Relaxed structures: P63/mmc Ti(10-10) on R-3m PtCoO2(01-12)

5 cells of Ti(10-10) on 4 of PtCoO2(01-12), with [1-21-3] along [2-1-10]; the film is strained by +3.4% and −1.3% in the plane and −1.0% along its normal. The learned potential PET-MAD placed the film on the substrate, for up to three pairs of terminations. DFT then relaxed up to 6 Å on each side of the interface, with the rest of the substrate held and the rest of the film rigid, and the same atoms of each slab alone.

The strained slab of P63/mmc Ti(10-10) alone (Ti50), relaxed in r2SCAN+rVV10:
50
Lattice="-5.6307 0 0 -2.8154 -12.3164 0 0 0 24" pbc="T T F"
Ti -5.418 -9.9 6.684
Ti -3.765 -7.456 6.686
Ti -2.071 -4.99 6.683
Ti -5.986 -2.512 6.686
Ti -4.346 -0.076 6.684
Ti -6.57 -7.451 7.449
Ti -2.624 -9.913 7.456
Ti -4.88 -4.987 7.458
Ti -3.189 -2.523 7.45
Ti -1.505 -0.061 7.454
Ti -6.289 -11.147 9.098
Ti -4.599 -8.683 9.101
Ti -2.91 -6.221 9.1
Ti -1.222 -3.756 9.098
Ti -5.163 -1.294 9.101
Ti -3.472 -11.146 9.877
Ti -7.414 -8.684 9.88
Ti -5.724 -6.218 9.879
Ti -4.035 -3.757 9.878
Ti -2.346 -1.293 9.881
Ti -5.443 -9.917 11.602
Ti -3.754 -7.454 11.602
Ti -2.064 -4.991 11.602
Ti -6.006 -2.527 11.602
Ti -4.317 -0.064 11.602
Ti -2.627 -9.914 12.396
Ti -6.568 -7.451 12.396
Ti -4.879 -4.987 12.396
Ti -3.189 -2.524 12.396
Ti -1.5 -0.061 12.396
Ti -6.296 -11.149 14.112
Ti -4.607 -8.686 14.112
Ti -2.918 -6.223 14.112
Ti -1.228 -3.759 14.112
Ti -5.17 -1.296 14.112
Ti -3.476 -11.144 14.877
Ti -7.418 -8.681 14.877
Ti -5.729 -6.218 14.877
Ti -4.039 -3.755 14.877
Ti -2.35 -1.291 14.877
Ti -5.455 -9.932 16.486
Ti -3.766 -7.469 16.486
Ti -2.077 -5.006 16.486
Ti -6.019 -2.542 16.486
Ti -4.329 -0.079 16.486
Ti -2.64 -9.922 17.248
Ti -6.582 -7.459 17.248
Ti -4.893 -4.996 17.248
Ti -3.203 -2.532 17.248
Ti -1.514 -0.069 17.248
